Relaxed crystal structures

HfB (Fm-3m), no spin, relaxed in r2SCAN:
{"group": "Fm-3m", "cell": {"a": 4.827}, "sites": [["Hf", "4a", 0, 0, 0], ["B", "4b", 0.5, 0.5, 0.5]]}

Hf3ZrB2 (R-3m), no spin, relaxed in r2SCAN:
{"group": "R-3m", "cell": {"a": 6.842, "c": 15.948}, "sites": [["Hf", "18h", 0.1659, 0.8341, 0.5864], ["Zr", "6c", 0, 0, 0.2501], ["B", "3a", 0, 0, 0], ["B", "9e", 0.5, 0, 0]]}
